Relaxed structures from a DFT study of Zn on Zr's site at the I2 stacking fault on (0001) in Zr (P63/mmc)

They can include metastable forms and reference structures, such as a clean host or a free molecule. Learned potentials proposed many of the starting structures, and made any amorphous part.

A guest at one site (ZnZr119), relaxed in r2SCAN:
120
Lattice="9.7341 -5.62 0 0 11.24 0 -1.6224 -0.9367 25.819" pbc="T T T"
Zr 6.49 -3.749 2.56
Zr 1.617 -0.935 2.578
Zr 4.865 -0.934 2.568
Zr 8.106 -0.939 2.566
Zr -0.001 1.868 2.578
Zr 3.241 1.871 2.559
Zr 6.49 1.87 2.567
Zr 1.624 4.68 2.568
Zr 4.864 4.686 2.567
Zr 8.113 4.684 2.579
Zr -0.002 7.495 2.56
Zr 3.24 7.49 2.566
Zr 4.86 -2.808 5.13
Zr 8.117 -2.813 5.143
Zr 3.238 -0.004 5.144
Zr 1.615 2.806 5.144
Zr 4.87 2.812 5.13
Zr 8.108 2.815 5.144
Zr -0.002 5.613 5.13
Zr 6.492 5.614 5.144
Zr 1.622 8.436 5.143
Zr -0.003 -0.002 5.184
Zr 6.487 -0.001 5.157
Zr 3.243 5.619 5.157
Zr 6.459 -3.735 7.697
Zr 8.114 -0.962 7.733
Zr 4.838 -0.937 7.734
Zr 3.266 1.886 7.699
Zr 6.499 1.888 7.735
Zr 1.607 4.658 7.734
Zr 4.885 4.684 7.735
Zr -0.006 7.461 7.697
Zr 3.224 7.507 7.733
Zr 1.565 -0.911 7.767
Zr -0.007 1.811 7.767
Zr 8.156 4.709 7.767
Zr 8.137 -2.869 10.304
Zr 4.87 -2.82 10.306
Zn -0.004 -0.002 10.308
Zr 3.169 -0.004 10.303
Zr 6.481 -0.004 10.301
Zr 1.581 2.747 10.303
Zr 4.852 2.801 10.307
Zr 8.141 2.867 10.305
Zr -0.007 5.627 10.306
Zr 3.237 5.615 10.301
Zr 6.553 5.617 10.305
Zr 1.584 8.481 10.304
Zr 8.147 -4.698 12.846
Zr 1.6 0.924 12.848
Zr 0.005 9.404 12.846
Zr 3.284 -1.889 12.91
Zr 6.519 -1.875 12.875
Zr 4.857 0.922 12.875
Zr 8.111 0.964 12.874
Zr 3.227 3.745 12.875
Zr 6.46 3.73 12.912
Zr 0.006 3.789 12.91
Zr 4.89 6.542 12.874
Zr 1.636 6.583 12.875
Zr 6.513 -3.755 15.446
Zr 3.232 1.866 15.449
Zr 0.005 7.518 15.446
Zr 1.621 -0.931 15.46
Zr 4.88 -0.937 15.477
Zr 8.117 -0.924 15.477
Zr 0.004 1.869 15.46
Zr 6.487 1.87 15.477
Zr 1.629 4.694 15.477
Zr 4.863 4.683 15.477
Zr 8.123 4.69 15.461
Zr 3.258 7.492 15.477
Zr 8.117 -4.683 18.051
Zr 3.246 -1.87 18.067
Zr 6.492 -1.876 18.057
Zr 1.624 0.938 18.051
Zr 4.868 0.94 18.058
Zr 8.117 0.941 18.057
Zr 0.004 3.746 18.067
Zr 3.248 3.745 18.058
Zr 6.494 3.749 18.068
Zr 1.622 6.56 18.057
Zr 4.873 6.559 18.057
Zr 0.003 9.371 18.051
Zr 6.492 -3.746 20.633
Zr 1.624 -0.936 20.637
Zr 4.87 -0.936 20.638
Zr 8.113 -0.936 20.637
Zr 0.002 1.874 20.637
Zr 3.245 1.874 20.633
Zr 6.491 1.875 20.638
Zr 1.624 4.685 20.638
Zr 4.869 4.684 20.638
Zr 8.114 4.684 20.639
Zr 0.001 7.495 20.633
Zr 3.246 7.494 20.637
Zr 8.111 -4.684 23.221
Zr 3.244 -1.873 23.223
Zr 6.489 -1.875 23.22
Zr 1.622 0.937 23.218
Zr 4.868 0.937 23.22
Zr 8.112 0.937 23.218
Zr 0 3.746 23.223
Zr 3.245 3.747 23.22
Zr 6.49 3.747 23.227
Zr 1.621 6.557 23.22
Zr 4.867 6.557 23.218
Zr -0.001 9.366 23.221
Zr 6.491 -3.748 25.801
Zr -1.621 -0.936 25.806
Zr 1.622 -0.937 25.801
Zr 4.868 -0.936 25.805
Zr 8.112 -0.936 25.8
Zr -0.001 1.873 25.801
Zr 3.245 1.873 25.798
Zr 6.489 1.874 25.803
Zr 1.623 4.684 25.805
Zr 4.868 4.683 25.803
Zr 0 7.495 25.801
Zr 3.246 7.493 25.8

A guest at one site (ZnZr119), relaxed in r2SCAN:
120
Lattice="9.7341 -5.62 0 0 11.24 0 -1.6224 -0.9367 25.819" pbc="T T T"
Zr 3.245 0.007 -0.001
Zr 1.629 2.807 -0.001
Zr 4.862 2.807 0
Zr 6.49 -3.747 2.578
Zr 1.637 -0.927 2.572
Zr 4.851 -0.927 2.571
Zr 8.114 -0.939 2.562
Zr 0.015 1.881 2.572
Zr 3.243 1.872 2.623
Zr 6.474 1.88 2.571
Zr 1.623 4.664 2.571
Zr 4.865 4.667 2.571
Zr 8.107 4.68 2.561
Zr 0 7.494 2.578
Zr 3.244 7.496 2.562
Zr 4.866 -2.784 5.135
Zr 8.134 -2.825 5.138
Zr -0.033 -0.019 5.115
Zr 6.517 -0.019 5.117
Zr 8.086 2.794 5.138
Zr 0.022 5.607 5.135
Zr 6.462 5.605 5.138
Zr 3.242 5.654 5.117
Zr 1.621 8.457 5.138
Zr 3.242 0.048 5.202
Zr 1.662 2.783 5.202
Zr 4.822 2.784 5.2
Zr 6.484 -3.749 7.718
Zr 8.147 -0.961 7.723
Zr 1.589 -0.879 7.713
Zr 4.891 -0.883 7.713
Zr 0.033 1.816 7.713
Zr 6.444 1.815 7.714
Zn 3.241 1.871 7.726
Zr 1.681 4.677 7.713
Zr 4.794 4.673 7.714
Zr 8.067 4.658 7.722
Zr -0.005 7.49 7.718
Zr 3.241 7.536 7.723
Zr 3.24 0.038 10.228
Zr 1.653 2.787 10.228
Zr 4.827 2.787 10.23
Zr 4.874 -2.785 10.299
Zr 8.125 -2.837 10.297
Zr -0.038 -0.022 10.316
Zr 6.515 -0.022 10.318
Zr 8.087 2.782 10.297
Zr 0.025 5.613 10.299
Zr 6.453 5.613 10.297
Zr 3.239 5.654 10.318
Zr 1.606 8.455 10.297
Zr 8.107 -4.683 12.897
Zr 6.502 -1.877 12.9
Zr 3.249 -1.845 12.851
Zr 1.634 0.944 12.854
Zr 4.863 0.942 12.855
Zr 8.125 0.937 12.899
Zr 0.027 3.737 12.851
Zr 3.248 3.741 12.855
Zr 6.472 3.737 12.852
Zr 1.626 6.569 12.9
Zr 4.874 6.568 12.899
Zr -0.002 9.363 12.897
Zr 6.494 -3.745 15.493
Zr 1.627 -0.93 15.462
Zr 4.871 -0.929 15.463
Zr 8.128 -0.94 15.474
Zr 0.009 1.874 15.462
Zr 3.249 1.876 15.458
Zr 6.489 1.875 15.463
Zr 1.631 4.683 15.463
Zr 4.869 4.682 15.463
Zr 8.106 4.68 15.472
Zr 0.004 7.497 15.493
Zr 3.25 7.509 15.474
Zr 8.117 -4.683 18.066
Zr 3.246 -1.871 18.06
Zr 6.49 -1.87 18.067
Zr 1.624 0.938 18.061
Zr 4.868 0.938 18.06
Zr 8.11 0.937 18.067
Zr 0.003 3.746 18.06
Zr 3.247 3.746 18.06
Zr 6.49 3.747 18.06
Zr 1.626 6.555 18.067
Zr 4.866 6.555 18.067
Zr 0.003 9.371 18.066
Zr 6.491 -3.747 20.645
Zr 1.625 -0.934 20.642
Zr 4.868 -0.934 20.639
Zr 8.115 -0.938 20.643
Zr 0.004 1.874 20.642
Zr 3.246 1.874 20.643
Zr 6.489 1.873 20.64
Zr 1.625 4.683 20.639
Zr 4.867 4.683 20.64
Zr 8.113 4.684 20.64
Zr 0.001 7.495 20.645
Zr 3.246 7.497 20.643
Zr 8.114 -4.683 23.226
Zr 3.243 -1.872 23.225
Zr 6.488 -1.873 23.225
Zr 1.624 0.937 23.229
Zr 4.867 0.938 23.226
Zr 8.111 0.937 23.229
Zr 0 3.744 23.225
Zr 3.246 3.746 23.226
Zr 6.491 3.748 23.223
Zr 1.622 6.555 23.225
Zr 4.867 6.556 23.229
Zr 0.002 9.368 23.226
Zr 3.246 -3.744 25.806
Zr 6.492 -3.748 25.807
Zr -1.621 -0.936 25.803
Zr 4.866 -0.935 25.803
Zr 6.489 1.873 25.807
Zr -1.619 4.684 25.806
Zr 1.623 4.682 25.803
Zr 4.867 4.683 25.807
Zr 0 7.496 25.807

A guest at one site (ZnZr119), relaxed in r2SCAN:
120
Lattice="9.7341 -5.62 0 0 11.24 0 -1.6224 -0.9367 25.819" pbc="T T T"
Zr 3.243 0.048 0.038
Zr 1.663 2.784 0.038
Zr 4.822 2.784 0.039
Zr 6.487 -3.747 2.558
Zr 1.612 -0.871 2.558
Zr 4.874 -0.872 2.557
Zr 8.133 -0.95 2.556
Zr 0.052 1.832 2.558
Zr 6.433 1.832 2.557
Zn 3.242 1.872 2.555
Zr 1.682 4.657 2.557
Zr 4.803 4.655 2.557
Zr 8.088 4.669 2.556
Zr -0.001 7.491 2.558
Zr 3.244 7.518 2.556
Zr 4.864 -2.776 5.117
Zr 8.14 -2.829 5.116
Zr -0.03 -0.017 5.143
Zr 6.512 -0.017 5.142
Zr 3.241 0.053 5.065
Zr 1.667 2.781 5.065
Zr 4.817 2.781 5.065
Zr 8.078 2.791 5.116
Zr 0.028 5.601 5.117
Zr 3.242 5.648 5.142
Zr 6.456 5.6 5.116
Zr 1.62 8.463 5.116
Zr 6.484 -3.75 7.69
Zr 1.632 -0.929 7.706
Zr 4.844 -0.929 7.707
Zr 8.103 -0.938 7.71
Zr 0.012 1.878 7.706
Zr 3.239 1.87 7.656
Zr 6.467 1.879 7.706
Zr 1.617 4.659 7.707
Zr 4.861 4.661 7.706
Zr 8.107 4.681 7.709
Zr -0.006 7.491 7.69
Zr 3.239 7.487 7.71
Zr 4.864 -2.817 10.291
Zr 8.103 -2.812 10.29
Zr -0.005 -0.003 10.302
Zr 3.239 0.001 10.285
Zr 6.485 -0.003 10.301
Zr 1.62 2.805 10.285
Zr 4.859 2.805 10.284
Zr 8.111 2.807 10.291
Zr -0.007 5.62 10.291
Zr 3.239 5.617 10.301
Zr 6.487 5.621 10.291
Zr 1.617 8.424 10.29
Zr 8.117 -4.679 12.889
Zr 3.25 -1.868 12.884
Zr 6.497 -1.871 12.89
Zr 1.628 0.94 12.891
Zr 4.873 0.941 12.888
Zr 8.12 0.94 12.89
Zr 0.007 3.749 12.884
Zr 3.252 3.75 12.888
Zr 6.496 3.751 12.885
Zr 1.628 6.562 12.89
Zr 4.874 6.562 12.89
Zr 0.007 9.369 12.889
Zr 6.496 -3.745 15.484
Zr 1.63 -0.933 15.483
Zr 4.872 -0.932 15.479
Zr 8.122 -0.933 15.481
Zr 0.007 1.878 15.483
Zr 3.252 1.877 15.485
Zr 6.496 1.876 15.481
Zr 1.629 4.685 15.479
Zr 4.873 4.687 15.481
Zr 8.119 4.688 15.479
Zr 0.005 7.499 15.484
Zr 3.252 7.5 15.481
Zr 8.116 -4.682 18.075
Zr 3.247 -1.871 18.074
Zr 6.492 -1.871 18.071
Zr 1.626 0.939 18.077
Zr 4.87 0.94 18.076
Zr 8.114 0.938 18.078
Zr 0.003 3.747 18.074
Zr 3.249 3.748 18.076
Zr 6.494 3.749 18.07
Zr 1.625 6.558 18.071
Zr 4.87 6.558 18.078
Zr 0.003 9.369 18.075
Zr 4.869 -0.936 20.646
Zr 1.624 4.685 20.646
Zr 8.112 4.684 20.647
Zr 6.491 -3.745 20.653
Zr 1.623 -0.929 20.662
Zr 8.112 -0.936 20.653
Zr 0.007 1.871 20.662
Zr 3.24 1.871 20.663
Zr 6.491 1.875 20.653
Zr 4.87 4.684 20.653
Zr 0.002 7.494 20.653
Zr 3.245 7.494 20.653
Zr 8.125 -4.676 23.232
Zr 3.23 -1.864 23.231
Zr 6.491 -1.875 23.23
Zr 4.852 0.944 23.232
Zr 8.111 0.937 23.246
Zr 0.001 3.729 23.231
Zr 3.243 3.73 23.232
Zr 6.486 3.745 23.23
Zr 1.622 6.559 23.23
Zr 4.867 6.556 23.246
Zr 0.013 9.375 23.232
Zr 1.621 0.936 23.285
Zr 6.517 -3.766 25.811
Zr 3.247 -3.713 25.808
Zr 4.889 -0.95 25.785
Zr 6.46 1.854 25.811
Zr -1.592 4.668 25.808
Zr 1.621 4.709 25.785
Zr 4.835 4.667 25.811
Zr 8.087 4.669 25.784
Zr -0.003 7.527 25.811

A guest at one site (ZnZr119), relaxed in r2SCAN:
120
Lattice="9.7341 -5.62 0 0 11.24 0 -1.6224 -0.9367 25.819" pbc="T T T"
Zr 8.109 -0.97 2.545
Zr 1.58 -0.912 2.496
Zr 4.837 -0.92 2.544
Zr 0 1.824 2.496
Zr 6.519 1.889 2.543
Zr 1.622 4.649 2.544
Zr 4.895 4.701 2.543
Zr 8.153 4.707 2.497
Zr 3.215 7.508 2.545
Zr 6.466 -3.733 2.568
Zr 3.269 1.887 2.569
Zr 0 7.466 2.568
Zr 4.863 -2.81 5.121
Zr 8.124 -2.82 5.118
Zr -0.002 -0.001 5.064
Zr 3.228 -0.008 5.117
Zr 6.486 -0.001 5.106
Zr 1.607 2.799 5.117
Zr 4.868 2.811 5.122
Zr 8.111 2.823 5.118
Zr -0.002 5.617 5.121
Zr 3.242 5.618 5.106
Zr 6.5 5.613 5.118
Zr 1.619 8.445 5.118
Zr 6.483 -3.748 7.713
Zr 1.612 -0.937 7.696
Zr 4.862 -0.942 7.706
Zr 8.107 -0.938 7.706
Zr -0.005 1.865 7.696
Zr 3.242 1.872 7.711
Zr 6.482 1.869 7.707
Zr 1.616 4.682 7.706
Zr 4.86 4.679 7.707
Zr 8.111 4.683 7.694
Zr -0.005 7.489 7.713
Zr 3.241 7.489 7.706
Zr 4.862 -2.813 10.303
Zr 8.108 -2.813 10.299
Zr -0.008 -0.005 10.295
Zr 3.239 -0.004 10.297
Zr 6.484 -0.004 10.296
Zr 1.616 2.807 10.297
Zr 4.86 2.806 10.303
Zr 8.105 2.807 10.298
Zr -0.006 5.617 10.303
Zr 3.238 5.617 10.296
Zr 6.483 5.616 10.298
Zr 1.618 8.428 10.299
Zr 8.117 -4.682 12.895
Zr 3.25 -1.869 12.896
Zr 6.496 -1.871 12.895
Zr 1.625 0.938 12.889
Zr 4.872 0.937 12.893
Zr 8.116 0.941 12.892
Zr 0.006 3.749 12.896
Zr 6.495 3.75 12.898
Zr 3.248 3.75 12.893
Zr 1.628 6.561 12.895
Zr 4.873 6.558 12.892
Zr 0.004 9.37 12.895
Zr 6.495 -3.744 15.486
Zr 1.626 -0.933 15.486
Zr 4.872 -0.933 15.491
Zr 8.117 -0.933 15.485
Zr 0.005 1.875 15.486
Zr 3.249 1.876 15.483
Zr 6.493 1.874 15.487
Zr 1.629 4.686 15.491
Zr 4.87 4.686 15.487
Zr 8.115 4.685 15.488
Zr 0.005 7.497 15.486
Zr 3.251 7.496 15.485
Zr 8.114 -4.688 18.089
Zr 3.246 -1.873 18.08
Zr 6.491 -1.872 18.08
Zr 1.625 0.938 18.074
Zr 4.868 0.938 18.081
Zr 8.113 0.937 18.074
Zr 0.001 3.748 18.08
Zr 3.246 3.747 18.081
Zr 6.497 3.751 18.09
Zr 1.624 6.558 18.08
Zr 4.868 6.558 18.074
Zr -0.003 9.371 18.089
Zr 8.113 -0.938 20.649
Zr 3.244 7.495 20.649
Zr 6.505 -3.755 20.653
Zr 1.61 -0.942 20.653
Zr 4.868 -0.937 20.666
Zr -0.011 1.865 20.653
Zr 3.249 1.876 20.651
Zr 6.492 1.89 20.653
Zr 1.623 4.684 20.666
Zr 4.883 4.677 20.653
Zr 8.115 4.685 20.705
Zr 0.001 7.511 20.653
Zr 3.217 -1.855 23.234
Zr 6.488 -1.906 23.233
Zr 8.113 0.91 23.209
Zr 1.647 0.951 23.208
Zr 4.899 0.952 23.234
Zr 0.002 3.714 23.234
Zr 3.274 3.766 23.234
Zr 1.593 6.572 23.233
Zr 4.844 6.571 23.209
Zr 8.112 -4.733 23.282
Zr 6.532 3.771 23.281
Zr -0.043 9.392 23.282
Zr 6.483 -3.813 25.797
Zr 8.111 -0.962 25.796
Zn -1.622 -0.936 25.799
Zr 1.568 -0.897 25.796
Zr 4.867 -0.937 25.797
Zr 0.007 1.806 25.796
Zr 3.268 1.887 25.796
Zr 6.552 1.902 25.796
Zr 1.622 4.684 25.797
Zr 4.924 4.723 25.796
Zr -0.061 7.521 25.797
Zr 3.223 7.505 25.796
